Relaxed point defects in Ga4SeS3 (R3m)

Each is one defect in a periodic cell, named by the atoms that it adds and removes. Nearby atoms may have rearranged, and its site needn't be the most stable one. Unless it was free, the lattice is the bulk crystal's, which may come from another functional.

Ga in place of one S atom (Ga33S23Se8, charge -3), loosely relaxed in r2SCAN+rVV10:
64
Lattice="-7.2457 -4.1833 7.8497 0 8.3667 7.8497 -7.2457 4.1833 -7.8497" pbc="T T T"
Ga -7.243 4.233 -6.603
S -5.438 3.143 -5.552
S -7.246 6.31 -5.569
S -9.051 3.154 -5.539
Se -10.854 2.079 -2.377
Se -3.638 2.052 -2.407
Se -7.251 8.379 -2.356
S -5.518 5.224 -2.283
S -7.262 2.073 -2.223
S -9.057 5.235 -2.225
Ga -9.035 3.158 -1.186
Ga -5.422 3.177 -1.248
Ga -7.225 6.238 -1.177
Ga -1.789 3.168 1.054
Ga -3.628 6.274 1.064
Ga -10.869 -0.034 1.242
Ga -7.24 -0.008 1.24
Ga -12.734 3.182 1.181
Ga -9.027 3.152 1.246
Ga -5.426 3.178 1.184
Ga -10.889 6.257 1.25
Ga -5.385 9.422 1.244
Ga -3.619 0.015 1.252
Ga -7.231 6.233 1.251
Ga -9.08 9.44 1.26
S -9.054 -1.095 2.249
S -1.803 5.242 2.213
S -5.429 -1.036 2.307
S -7.217 2.096 2.263
S -12.678 5.225 2.304
S -9.059 5.225 2.307
S -5.432 5.223 2.29
S -10.865 8.36 2.306
S -3.617 8.354 2.286
Se -10.895 2.104 2.408
Se -3.617 2.131 2.429
Se -7.241 8.366 2.45
Ga -9.036 1.078 4.7
Se -7.202 4.201 5.453
S -7.235 -2.125 5.589
S -5.356 1.052 5.557
S -10.9 4.212 5.593
S -12.685 7.322 5.633
S -9.052 7.314 5.623
S -5.42 7.312 5.634
S -1.814 7.336 5.638
S -3.612 4.195 5.657
Ga -9.026 -0.645 6.442
Ga -10.597 1.906 6.441
Ga -7.498 1.874 6.466
Ga -5.503 -0.996 6.6
Ga -9.079 5.176 6.608
Ga -3.649 2.075 6.667
Ga -12.616 5.239 6.67
Ga -5.447 5.235 6.681
Ga -1.829 5.27 6.684
Ga -10.869 8.333 6.662
Ga -7.234 8.351 6.658
Ga -3.632 8.393 6.676
Ga -7.22 2.069 8.924
Ga -9.082 5.186 9.039
Ga -5.423 5.242 9.105
Se -7.248 4.167 10.284
Ga -7.238 4.237 14.515

Ga in place of one S atom (Ga33S23Se8, charge +2, atomic moments summing to 0.6 μB), relaxed in r2SCAN+rVV10:
64
Lattice="-7.2457 -4.1833 7.8497 0 8.3667 7.8497 -7.2457 4.1833 -7.8497" pbc="T T T"
Ga -7.246 4.2 -6.603
S -5.42 3.147 -5.562
S -7.238 6.34 -5.644
S -9.044 3.188 -5.499
Se -10.832 2.072 -2.471
Se -3.622 2.07 -2.458
Se -7.308 8.41 -2.385
S -7.243 2.078 -2.302
S -9.043 5.216 -2.293
S -5.457 5.223 -2.326
Ga -5.468 3.139 -1.255
Ga -9.023 3.128 -1.229
Ga -7.257 6.229 -1.227
Ga -3.739 6.333 1.008
Ga -1.65 3.384 1.083
Ga -10.836 -0.048 1.214
Ga -7.238 -0.008 1.224
Ga -12.645 3.121 1.169
Ga -8.995 3.132 1.206
Ga -5.429 3.148 1.173
Ga -10.874 6.275 1.228
Ga -7.28 6.287 1.222
Ga -5.46 9.442 1.234
Ga -3.599 0.015 1.286
Ga -9.088 9.43 1.43
S -12.721 5.191 2.222
S -5.385 5.248 2.214
S -3.623 8.309 2.209
S -9.037 -1.094 2.275
S -5.436 -1.047 2.305
S -7.191 2.092 2.267
Se -3.501 2.253 2.349
S -9.055 5.21 2.275
Se -10.838 2.077 2.405
S -10.903 8.326 2.351
Se -7.216 8.345 2.512
Ga -2.141 5.519 3.712
S -9.036 1.039 5.367
Se -7.217 4.201 5.401
S -7.205 -2.113 5.527
S -5.393 1.033 5.516
S -10.878 4.213 5.546
S -9.044 7.324 5.549
S -12.661 7.324 5.564
S -5.419 7.316 5.604
S -3.584 4.224 5.687
S -1.818 7.279 5.725
Ga -10.82 2.065 6.401
Ga -9.006 -1.003 6.473
Ga -7.25 2.035 6.479
Ga -5.403 -1.049 6.584
Ga -3.601 2.036 6.63
Ga -12.648 5.276 6.636
Ga -9.064 5.262 6.605
Ga -10.836 8.35 6.627
Ga -7.253 8.373 6.632
Ga -5.448 5.27 6.689
Ga -3.674 8.384 6.694
Ga -1.814 5.22 6.875
Ga -7.353 1.823 8.938
Ga -9.065 5.218 9.033
Ga -5.424 5.202 9.129
Se -7.316 3.992 10.198
Ga -7.169 4.212 14.501

Ga in place of one S atom (Ga33S23Se8, charge -2, atomic moments summing to 0.5 μB), loosely relaxed in r2SCAN+rVV10:
64
Lattice="-7.2457 -4.1833 7.8497 0 8.3667 7.8497 -7.2457 4.1833 -7.8497" pbc="T T T"
Ga -7.245 4.21 -6.601
S -7.256 6.307 -5.6
S -9.049 3.144 -5.528
S -5.439 3.143 -5.535
Se -3.681 2.01 -2.447
Se -10.842 2.075 -2.375
Se -7.258 8.38 -2.368
S -5.562 5.216 -2.297
S -7.261 2.073 -2.211
S -9.052 5.227 -2.228
Ga -9.033 3.157 -1.17
Ga -5.43 3.165 -1.236
Ga -7.253 6.251 -1.172
Ga -1.787 3.138 1.014
Ga -3.647 6.279 1.032
Ga -12.713 3.16 1.187
Ga -5.431 3.17 1.2
Ga -10.876 6.266 1.245
Ga -5.405 9.43 1.25
Ga -10.866 -0.035 1.26
Ga -7.236 -0.008 1.259
Ga -3.619 -0.005 1.268
Ga -9.028 3.154 1.262
Ga -7.242 6.243 1.255
Ga -9.078 9.433 1.264
S -1.812 5.235 2.111
S -9.05 -1.087 2.284
S -5.43 -1.048 2.325
S -7.223 2.095 2.292
S -12.694 5.228 2.257
S -9.061 5.229 2.321
S -5.416 5.237 2.266
S -3.623 8.334 2.252
S -10.865 8.359 2.312
Se -3.595 2.133 2.409
Se -10.876 2.092 2.451
Se -7.242 8.365 2.465
Ga -9.067 1.095 5.068
Se -7.179 4.28 5.418
S -7.191 -2.165 5.545
S -5.302 1.038 5.535
S -3.611 4.199 5.644
S -10.926 4.281 5.573
S -12.682 7.332 5.63
S -9.053 7.327 5.627
S -5.421 7.331 5.636
S -1.816 7.336 5.637
Ga -9.025 -0.889 6.394
Ga -10.808 2.033 6.408
Ga -7.298 1.992 6.394
Ga -5.48 -1.015 6.6
Ga -9.077 5.202 6.612
Ga -3.613 2.089 6.666
Ga -12.656 5.267 6.677
Ga -5.417 5.266 6.685
Ga -1.831 5.268 6.685
Ga -10.866 8.336 6.677
Ga -7.236 8.353 6.675
Ga -3.63 8.378 6.691
Ga -7.221 2.06 8.87
Ga -9.08 5.197 9.045
Ga -5.414 5.241 9.107
Se -7.248 4.133 10.248
Ga -7.237 4.216 14.518

Se in place of one Ga atom (Ga31S24Se9, charge +1), loosely relaxed in r2SCAN+rVV10:
64
Lattice="-7.2457 -4.1833 7.8497 0 8.3667 7.8497 -7.2457 4.1833 -7.8497" pbc="T T T"
Ga -7.251 4.262 -6.553
S -7.217 6.276 -5.574
S -9.057 3.134 -5.546
S -5.437 3.134 -5.531
Se -10.774 2.044 -2.396
Se -3.633 2.08 -2.401
Se -7.242 8.37 -2.419
S -7.233 2.091 -2.277
S -9.052 5.224 -2.26
S -5.435 5.22 -2.274
Ga -5.455 3.149 -1.196
Ga -8.944 3.19 -1.159
Ga -7.227 6.258 -1.214
Se -11.881 3.625 0.638
Ga -10.918 -0.123 1.182
Ga -7.247 0.007 1.234
Ga -5.422 3.152 1.247
Ga -7.203 6.267 1.228
Ga -3.614 6.265 1.235
Ga -10.745 6.425 1.239
Ga -5.404 9.436 1.244
Ga -9.06 9.455 1.239
Ga -3.614 -0.028 1.255
Ga -1.711 3.094 1.289
Ga -8.861 3.175 1.271
S -12.644 5.168 2.071
S -5.453 -1.058 2.297
S -9.079 -1.02 2.294
Se -10.916 2.156 2.268
S -5.417 5.234 2.299
S -1.822 5.211 2.309
S -9.024 5.253 2.309
S -3.617 8.358 2.292
S -7.178 2.062 2.362
Se -3.62 2.084 2.449
S -10.85 8.428 2.359
Se -7.233 8.371 2.441
Se -7.248 4.206 5.421
S -9.104 1.032 5.517
S -12.706 7.294 5.54
S -7.361 -2.155 5.564
S -5.431 1.14 5.608
S -10.869 4.18 5.595
S -3.619 4.215 5.551
S -9.051 7.312 5.58
S -5.438 7.317 5.602
S -1.82 7.317 5.594
Ga -5.522 -1.055 6.055
Ga -10.885 2.085 6.64
Ga -7.35 2.096 6.582
Ga -1.833 5.246 6.647
Ga -10.898 8.248 6.612
Ga -7.243 8.377 6.643
Ga -9.111 -0.995 6.703
Ga -3.531 2.175 6.655
Ga -12.662 5.236 6.654
Ga -9.081 5.242 6.652
Ga -5.402 5.242 6.651
Ga -3.628 8.337 6.669
Ga -7.375 2.052 8.999
Ga -9.085 5.236 9.095
Ga -5.396 5.236 9.088
Se -7.223 4.123 10.272
Ga -7.251 4.107 14.556

Se in place of one Ga atom (Ga31S24Se9, charge -1), loosely relaxed in r2SCAN+rVV10:
64
Lattice="-7.2457 -4.1833 7.8497 0 8.3667 7.8497 -7.2457 4.1833 -7.8497" pbc="T T T"
Ga -7.273 4.321 -6.562
S -9.061 3.132 -5.599
S -5.427 3.145 -5.649
S -7.316 6.178 -5.325
Se -10.641 1.963 -2.719
Se -7.241 8.356 -2.447
S -7.169 2.086 -2.307
Se -3.56 2.108 -2.35
S -5.392 5.223 -2.268
S -9.08 5.244 -2.226
Ga -9.003 3.125 -1.288
Ga -5.427 3.159 -1.191
Ga -7.222 6.252 -1.23
Se -12.263 3.504 0.496
Ga -10.922 -0.015 1.083
Ga -9.03 3.156 1.135
Ga -7.264 0.029 1.192
Ga -3.625 -0.014 1.237
Ga -5.468 3.163 1.237
Ga -7.236 6.258 1.199
Ga -5.418 9.422 1.188
Ga -9.083 9.454 1.192
Ga -10.994 6.274 1.327
Ga -3.582 6.259 1.265
Ga -1.641 3.078 1.367
Se -11.08 2.217 2.124
S -9.122 -0.936 2.241
S -9.059 5.215 2.204
S -5.468 -1.014 2.273
S -7.286 2.099 2.265
S -5.436 5.242 2.29
S -1.79 5.218 2.327
S -10.834 8.434 2.273
S -3.637 8.378 2.277
Se -3.657 2.1 2.422
Se -7.251 8.376 2.401
S -12.631 5.573 2.728
S -7.283 -2.14 5.482
S -5.43 1.069 5.52
Se -7.226 4.109 5.542
S -9.003 7.264 5.529
S -10.836 4.151 5.59
S -3.623 4.176 5.593
S -12.702 7.323 5.597
S -5.415 7.305 5.579
S -1.797 7.324 5.608
S -9.008 1.025 5.693
Ga -5.299 -1.187 6.075
Ga -10.83 8.319 6.519
Ga -12.65 5.22 6.61
Ga -1.824 5.228 6.627
Ga -7.225 8.366 6.605
Ga -10.847 2.081 6.686
Ga -3.653 2.088 6.726
Ga -9.071 5.232 6.663
Ga -5.386 5.24 6.671
Ga -3.615 8.333 6.659
Ga -8.954 -1.055 6.766
Ga -7.183 1.992 6.807
Ga -9.119 5.304 9.085
Ga -5.403 5.257 9.096
Ga -7.106 2.015 9.271
Se -7.292 4.269 10.263
Ga -7.239 4.208 14.547

Se in place of one Ga atom (Ga31S24Se9, charge -3), loosely relaxed in r2SCAN+rVV10:
64
Lattice="-7.2457 -4.1833 7.8497 0 8.3667 7.8497 -7.2457 4.1833 -7.8497" pbc="T T T"
Ga -7.246 4.074 -6.131
S -7.244 6.296 -5.413
S -9.183 3.059 -5.301
S -5.308 3.061 -5.303
Se -10.873 2.065 -2.326
Se -3.617 2.064 -2.325
Se -7.249 8.414 -2.311
S -7.244 2.082 -2.219
S -9.051 5.234 -2.226
S -5.441 5.231 -2.227
Ga -9.039 3.151 -1.186
Ga -5.451 3.15 -1.183
Ga -7.245 6.279 -1.178
Ga -10.955 -0.127 1.143
Ga -3.533 -0.129 1.142
Ga -12.78 3.065 1.138
Ga -1.709 3.064 1.137
Ga -7.245 -0.005 1.248
Ga -9.023 3.15 1.236
Ga -5.467 3.152 1.238
Ga -10.866 6.244 1.237
Ga -7.246 6.233 1.243
Ga -3.623 6.245 1.236
Ga -9.112 9.529 1.165
Ga -5.38 9.53 1.166
S -9.078 -1.066 2.23
S -5.413 -1.066 2.23
S -12.686 5.15 2.226
S -1.805 5.149 2.224
S -10.864 8.355 2.231
S -3.631 8.357 2.23
Se -10.891 2.036 2.321
Se -3.599 2.034 2.319
S -7.245 2.085 2.317
S -9.054 5.214 2.325
S -5.436 5.216 2.325
Se -7.246 8.408 2.322
S -12.287 7.122 5.063
S -2.208 7.116 5.061
S -7.246 -1.849 5.219
Se -7.248 4.151 5.42
S -9.09 1.045 5.622
S -5.402 1.042 5.621
S -9.003 7.317 5.639
S -5.489 7.315 5.637
S -10.875 4.144 5.657
S -3.625 4.139 5.654
Ga -8.873 -1.127 6.546
Ga -5.618 -1.128 6.545
Ga -11.017 8.204 6.535
Ga -3.473 8.202 6.534
Ga -7.245 2.038 6.618
Ga -9.084 5.211 6.623
Ga -5.413 5.21 6.622
Ga -12.726 5.564 6.595
Ga -1.783 5.553 6.594
Ga -10.859 2.104 6.67
Ga -3.635 2.1 6.672
Ga -7.245 8.342 6.689
Ga -7.246 2.033 9.05
Ga -9.054 5.202 9.051
Ga -5.436 5.203 9.05
Se -7.244 4.132 10.294
Se -7.253 3.758 15.205

Se in place of one Ga atom (Ga31S24Se9, charge -2, atomic moments summing to 0.6 μB), loosely relaxed in r2SCAN+rVV10:
64
Lattice="-7.2457 -4.1833 7.8497 0 8.3667 7.8497 -7.2457 4.1833 -7.8497" pbc="T T T"
Ga -7.25 4.111 -6.223
S -7.247 6.305 -5.457
S -9.157 3.072 -5.377
S -5.338 3.074 -5.383
Se -10.863 2.066 -2.354
Se -3.63 2.065 -2.352
Se -7.246 8.394 -2.343
S -7.246 2.082 -2.229
S -9.054 5.225 -2.244
S -5.439 5.226 -2.246
Ga -9.04 3.148 -1.189
Ga -5.453 3.15 -1.189
Ga -7.246 6.259 -1.195
Ga -12.758 3.084 1.132
Ga -1.734 3.085 1.132
Ga -10.91 -0.091 1.178
Ga -3.582 -0.092 1.183
Ga -7.246 -0.005 1.249
Ga -9.023 3.151 1.24
Ga -5.468 3.152 1.239
Ga -7.246 6.232 1.236
Ga -10.862 6.253 1.231
Ga -3.629 6.254 1.231
Ga -9.106 9.483 1.178
Ga -5.386 9.483 1.175
S -12.679 5.163 2.231
S -1.813 5.164 2.232
S -9.07 -1.065 2.255
S -5.423 -1.066 2.257
S -7.245 2.083 2.316
S -9.054 5.22 2.317
S -5.438 5.22 2.318
S -10.862 8.345 2.265
S -3.631 8.346 2.265
Se -10.889 2.058 2.353
Se -3.603 2.059 2.355
Se -7.245 8.393 2.351
S -7.247 -1.827 5.224
S -12.379 7.183 5.25
S -2.104 7.187 5.263
Se -7.246 4.153 5.425
S -9.091 1.05 5.605
S -5.402 1.05 5.605
S -10.843 4.138 5.61
S -3.65 4.139 5.609
S -9.002 7.305 5.614
S -5.489 7.306 5.614
Ga -8.893 -1.111 6.533
Ga -5.6 -1.112 6.533
Ga -7.246 2.033 6.617
Ga -9.07 5.216 6.636
Ga -5.423 5.217 6.636
Ga -12.633 5.39 6.589
Ga -1.861 5.383 6.593
Ga -10.925 8.245 6.58
Ga -3.569 8.246 6.586
Ga -10.863 2.089 6.655
Ga -3.63 2.089 6.655
Ga -7.246 8.349 6.675
Ga -7.246 2.031 9.051
Ga -9.073 5.207 9.071
Ga -5.418 5.208 9.072
Se -7.246 4.136 10.283
Se -7.245 3.739 15.063

Se in place of one S atom (Ga32S23Se9, charge -2), relaxed in r2SCAN+rVV10:
64
Lattice="-7.2457 -4.1833 7.8497 0 8.3667 7.8497 -7.2457 4.1833 -7.8497" pbc="T T T"
Ga -7.257 4.243 -6.666
S -7.259 6.356 -5.677
S -9.051 3.184 -5.583
S -5.455 3.183 -5.594
Se -3.686 1.994 -2.453
Se -10.829 2.034 -2.448
Se -7.273 8.366 -2.418
S -7.258 2.043 -2.271
S -9.035 5.224 -2.261
S -5.518 5.214 -2.294
Ga -5.463 3.125 -1.252
Ga -9.037 3.132 -1.234
Ga -7.262 6.248 -1.199
Ga -12.741 3.292 1.13
Ga -1.742 3.33 1.101
Ga -10.884 0.018 1.194
Ga -7.241 0.009 1.217
Ga -3.624 0.031 1.215
Ga -9.036 3.18 1.198
Ga -5.447 3.182 1.181
Ga -10.89 6.257 1.23
Ga -7.235 6.273 1.228
Ga -3.583 6.282 1.156
Ga -9.104 9.455 1.24
Ga -5.426 9.462 1.216
S -9.086 -1.009 2.243
S -7.238 2.116 2.236
S -5.411 5.253 2.247
S -1.761 5.345 2.222
S -3.638 8.372 2.223
S -5.417 -0.988 2.284
S -9.029 5.241 2.282
S -10.886 8.366 2.265
Se -10.907 2.15 2.352
Se -3.581 2.178 2.356
S -12.645 5.248 2.355
Se -7.253 8.394 2.437
Se -9.281 0.996 5.157
S -5.256 1.005 5.388
Se -7.265 3.941 5.482
S -7.244 -2.088 5.574
S -10.901 4.213 5.619
S -9.046 7.22 5.624
S -5.471 7.199 5.631
S -12.693 7.32 5.567
S -1.841 7.301 5.582
S -3.65 4.177 5.669
Ga -9.044 -0.969 6.546
Ga -5.456 -0.972 6.569
Ga -3.648 2.043 6.637
Ga -10.911 2.065 6.559
Ga -12.692 5.26 6.639
Ga -10.855 8.312 6.62
Ga -7.249 8.311 6.636
Ga -3.679 8.292 6.64
Ga -7.242 1.517 6.716
Ga -9 5.1 6.674
Ga -5.546 5.077 6.721
Ga -1.849 5.242 6.662
Ga -7.08 2.368 9.039
Ga -9.007 5.227 9.117
Ga -5.521 5.223 9.155
Se -7.285 4.378 10.6
Ga -7.266 4.193 14.454

Se in place of one S atom (Ga32S23Se9, charge -4), relaxed in r2SCAN+rVV10:
64
Lattice="-7.2457 -4.1833 7.8497 0 8.3667 7.8497 -7.2457 4.1833 -7.8497" pbc="T T T"
Ga -7.198 4.245 -6.734
S -7.273 6.359 -5.724
S -9.017 3.208 -5.613
Se -10.866 1.787 -2.391
Se -3.717 2 -2.445
Se -7.318 8.298 -2.427
S -5.543 5.211 -2.283
S -7.291 2.035 -2.164
S -9.069 5.103 -2.196
Ga -5.479 3.137 -1.222
Ga -7.316 6.214 -1.192
Ga -9.181 2.955 -1.126
Ga -10.642 0.323 1.139
Ga -1.733 3.38 1.095
Ga -3.599 6.34 1.127
Ga -5.369 9.662 1.104
Ga -3.606 0.056 1.23
Ga -5.453 3.202 1.208
Ga -12.666 3.266 1.188
Ga -7.237 6.328 1.23
Ga -9.083 9.48 1.212
Ga -7.263 -0.01 1.253
Ga -9.138 3.147 1.302
Ga -10.884 6.259 1.259
S -3.649 8.458 2.122
S -12.621 -0.86 2.198
S -7.24 2.121 2.245
S -5.409 5.293 2.242
S -1.78 5.401 2.206
S -9.044 -1.005 2.349
S -5.38 -0.978 2.301
S -9.005 5.292 2.304
S -10.865 8.39 2.251
Se -3.576 2.203 2.38
S -12.669 5.281 2.361
Se -7.198 8.48 2.377
Se -10.953 2.316 2.673
Se -9.278 1.015 5.179
S -12.964 7.272 5.254
S -5.255 0.908 5.468
Se -7.222 3.88 5.483
S -8.885 7.18 5.475
S -7.26 -2.076 5.6
S -10.895 4.24 5.606
S -1.917 7.29 5.564
S -3.661 4.121 5.681
S -5.446 7.199 5.651
Ga -10.934 2.099 6.538
Ga -5.36 -1.13 6.606
Ga -9.06 -0.962 6.55
Ga -8.962 5.138 6.602
Ga -1.857 5.222 6.632
Ga -12.671 5.395 6.552
Ga -3.639 1.989 6.67
Ga -5.542 5.069 6.71
Ga -10.9 7.784 6.697
Ga -7.274 8.267 6.67
Ga -3.69 8.295 6.659
Ga -7.228 1.414 6.784
Ga -7.059 2.413 9.031
Ga -9.024 5.345 9.038
Ga -5.502 5.25 9.145
Se -7.309 4.414 10.533
Ga -7.288 4.147 14.371

S in place of one Ga atom (Ga31S25Se8, charge +1), loosely relaxed in r2SCAN+rVV10:
64
Lattice="-7.2457 -4.1833 7.8497 0 8.3667 7.8497 -7.2457 4.1833 -7.8497" pbc="T T T"
Ga -7.283 4.234 -6.539
S -7.237 6.26 -5.58
S -9.089 3.112 -5.525
S -5.456 3.127 -5.521
Se -10.804 2.042 -2.387
Se -3.636 2.067 -2.391
Se -7.253 8.363 -2.413
S -7.243 2.082 -2.276
S -9.061 5.22 -2.274
S -5.451 5.216 -2.269
Ga -5.465 3.143 -1.197
Ga -8.965 3.18 -1.181
Ga -7.246 6.25 -1.208
S -11.901 3.635 0.718
Ga -10.955 -0.134 1.164
Ga -7.264 0 1.232
Ga -5.451 3.136 1.246
Ga -8.9 3.18 1.245
Ga -7.223 6.254 1.234
Ga -3.635 6.252 1.247
Ga -10.761 6.402 1.22
Ga -9.085 9.44 1.247
Ga -3.638 -0.041 1.271
Ga -1.743 3.082 1.308
Ga -5.42 9.429 1.25
S -12.64 5.081 2.009
Se -10.985 2.196 2.209
S -5.479 -1.075 2.302
S -9.107 -1.013 2.287
S -7.225 2.059 2.35
S -9.05 5.242 2.307
S -5.439 5.215 2.304
S -1.839 5.201 2.325
S -3.629 8.352 2.293
S -10.875 8.398 2.355
Se -7.251 8.36 2.444
Se -3.654 2.073 2.465
Se -7.261 4.196 5.42
S -9.126 1.018 5.526
S -12.729 7.286 5.545
S -5.446 1.119 5.622
S -10.884 4.169 5.605
S -3.629 4.206 5.555
S -9.067 7.299 5.577
S -5.452 7.308 5.604
S -1.839 7.313 5.602
S -7.326 -2.139 5.653
Ga -5.491 -1.042 6.221
Ga -7.365 2.083 6.573
Ga -3.553 2.156 6.641
Ga -5.414 5.233 6.65
Ga -10.912 8.241 6.6
Ga -7.259 8.367 6.641
Ga -9.126 -1.003 6.726
Ga -10.902 2.075 6.654
Ga -12.676 5.23 6.662
Ga -9.091 5.233 6.654
Ga -1.844 5.239 6.653
Ga -3.646 8.326 6.684
Ga -7.41 2.033 8.986
Ga -9.095 5.231 9.096
Ga -5.411 5.223 9.085
Se -7.23 4.099 10.272
Ga -7.273 4.088 14.576

S in place of one Ga atom (Ga31S25Se8, charge -1), loosely relaxed in r2SCAN+rVV10:
64
Lattice="-7.2457 -4.1833 7.8497 0 8.3667 7.8497 -7.2457 4.1833 -7.8497" pbc="T T T"
S -5.586 3.253 -5.964
S -7.244 6.366 -5.366
S -9.344 3.022 -5.201
Se -10.908 2.152 -2.406
Se -7.281 8.412 -2.395
S -7.225 2.107 -2.275
Se -3.598 2.076 -2.327
S -5.421 5.221 -2.278
S -9.056 5.264 -2.278
Ga -9.026 3.182 -1.243
Ga -5.453 3.165 -1.18
Ga -7.233 6.271 -1.235
S -7.155 11.918 0.555
Ga -10.857 0.057 1.044
Ga -5.389 9.395 1.119
Ga -7.307 0.012 1.208
Ga -9.046 3.188 1.19
Ga -5.464 3.161 1.248
Ga -10.898 6.289 1.22
Ga -7.255 6.287 1.198
Ga -3.631 6.278 1.217
Ga -12.84 3.134 1.338
Ga -9.138 9.581 1.344
Ga -3.592 -0.085 1.402
Ga -1.702 3.087 1.373
S -9.168 -1.024 2.22
S -5.561 -1.03 2.295
S -7.285 2.102 2.262
S -12.676 5.26 2.303
S -9.059 5.255 2.257
S -5.457 5.259 2.273
S -1.848 5.262 2.292
S -10.911 8.331 2.289
S -3.634 8.386 2.255
Se -10.866 2.085 2.367
Se -7.223 8.416 2.375
Se -3.668 2.114 2.474
S -12.491 7.227 5.321
Se -7.212 4.172 5.439
S -10.814 4.141 5.517
S -8.98 7.314 5.499
S -7.22 -2.057 5.591
S -9.033 0.991 5.646
S -5.435 1.033 5.626
S -3.605 4.222 5.629
S -1.801 7.337 5.596
S -5.369 7.344 5.658
Ga -12.61 5.227 6.549
Ga -10.803 8.351 6.488
Ga -10.856 2.083 6.631
Ga -3.623 2.115 6.644
Ga -9.06 5.247 6.593
Ga -7.227 8.383 6.626
Ga -7.234 2.065 6.677
Ga -5.402 5.251 6.682
Ga -9.014 -1.072 6.781
Ga -5.462 -1.024 6.761
Ga -1.824 5.292 6.759
Ga -3.565 8.351 6.797
Ga -9.113 5.259 9.029
Ga -7.258 2.059 9.11
Ga -5.425 5.256 9.112
Se -7.3 4.208 10.265
Ga -7.033 4.123 14.077

S in place of one Ga atom (Ga31S25Se8, charge -3), relaxed in r2SCAN+rVV10:
64
Lattice="-7.2457 -4.1833 7.8497 0 8.3667 7.8497 -7.2457 4.1833 -7.8497" pbc="T T T"
Ga -7.247 4.302 -6.513
S -9.071 3.077 -5.621
S -5.42 3.101 -5.601
S -7.474 6.009 -5.115
Se -10.884 2.101 -2.449
Se -3.683 2.076 -2.43
Se -7.24 8.367 -2.447
S -5.43 5.217 -2.282
S -7.307 2.102 -2.228
S -9.089 5.214 -2.152
Ga -5.489 3.151 -1.2
Ga -7.231 6.259 -1.216
Ga -9.11 3.134 -1.103
Ga -7.253 -0.003 1.242
Ga -3.615 -0.008 1.236
Ga -1.314 3.016 1.166
Ga -5.444 3.107 1.221
Ga -7.204 6.239 1.21
Ga -3.529 6.214 1.182
Ga -9.057 9.414 1.185
Ga -5.376 9.406 1.213
Ga -10.877 0.139 1.34
Ga -9.156 3.078 1.329
Ga -10.974 6.195 1.338
S -1.691 5.142 2.131
S -9.009 5.232 2.242
S -5.379 5.216 2.244
S -3.586 8.317 2.24
S -10.82 8.39 2.22
S -5.436 -1.054 2.268
S -9.057 -1.045 2.273
S -7.243 2.08 2.273
Se -3.579 2.124 2.318
Se -7.22 8.356 2.414
Se -10.901 2.134 2.56
S -12.574 5.535 2.733
S -7.377 -2.207 5.287
S -5.408 1.219 5.301
Se -7.258 4.224 5.419
S -10.855 4.183 5.586
S -3.621 4.164 5.627
S -5.447 7.317 5.583
S -1.803 7.325 5.618
S -9.103 7.355 5.629
S -8.993 1.001 5.652
S -12.683 7.358 5.699
Ga -5.645 -0.928 6.137
Ga -8.995 -1.147 6.629
Ga -10.838 2.069 6.607
Ga -7.139 2.073 6.648
Ga -12.656 5.232 6.64
Ga -1.816 5.234 6.63
Ga -3.711 2.043 6.714
Ga -5.418 5.242 6.656
Ga -9.082 5.258 6.658
Ga -3.634 8.339 6.654
Ga -7.258 8.369 6.652
Ga -10.895 8.42 6.755
S -6.074 -0.696 8.229
Ga -6.926 1.775 9.053
Ga -9.034 5.247 9.08
Ga -5.42 5.215 9.088
Se -7.245 4.12 10.194
Ga -7.253 4.285 14.561

S in place of one Ga atom (Ga31S25Se8, charge -2, atomic moments summing to 0.6 μB), relaxed in r2SCAN+rVV10:
64
Lattice="-7.2457 -4.1833 7.8497 0 8.3667 7.8497 -7.2457 4.1833 -7.8497" pbc="T T T"
Ga -7.242 4.407 -6.567
S -9.07 3.128 -5.609
S -5.427 3.194 -5.641
S -7.503 6.133 -5.16
Se -10.697 2.012 -2.675
Se -3.601 2.112 -2.354
Se -7.243 8.391 -2.442
S -7.218 2.097 -2.263
S -5.419 5.238 -2.275
S -9.081 5.23 -2.204
Ga -9.059 3.118 -1.225
Ga -5.453 3.173 -1.195
Ga -7.238 6.275 -1.232
S -12.755 2.616 0.419
Ga -7.259 0.004 1.217
Ga -3.628 -0.029 1.24
Ga -10.864 0.117 1.229
Ga -9.116 3.124 1.211
Ga -5.498 3.171 1.221
Ga -7.245 6.283 1.197
Ga -3.606 6.278 1.232
Ga -9.099 9.455 1.204
Ga -5.419 9.472 1.204
Ga -1.659 3.06 1.35
Ga -10.995 6.208 1.303
S -9.039 5.232 2.214
S -10.853 8.373 2.243
S -9.062 -1.02 2.268
S -5.458 -1.043 2.281
S -7.281 2.098 2.251
S -1.81 5.22 2.266
S -5.446 5.255 2.275
S -3.641 8.387 2.265
Se -3.692 2.107 2.391
Se -7.249 8.397 2.407
Se -10.9 2.17 2.462
S -12.636 5.332 2.535
S -7.337 -2.122 5.389
S -5.427 1.092 5.475
Se -7.242 4.134 5.497
S -10.861 4.191 5.589
S -3.626 4.165 5.62
S -9.032 7.3 5.572
S -5.43 7.313 5.576
S -1.819 7.329 5.599
S -9.031 1.021 5.675
S -12.685 7.386 5.662
Ga -5.378 -1.114 6.153
Ga -12.661 5.268 6.628
Ga -1.827 5.25 6.639
Ga -10.832 8.42 6.645
Ga -7.239 8.364 6.628
Ga -8.953 -1.073 6.738
Ga -7.186 2.001 6.74
Ga -10.864 2.102 6.652
Ga -3.667 2.061 6.708
Ga -9.077 5.246 6.659
Ga -5.409 5.245 6.66
Ga -3.628 8.336 6.658
Ga -5.413 5.235 9.091
Ga -9.085 5.27 9.083
Ga -7.096 1.944 9.185
Se -7.266 4.182 10.244
Ga -7.265 4.285 14.545
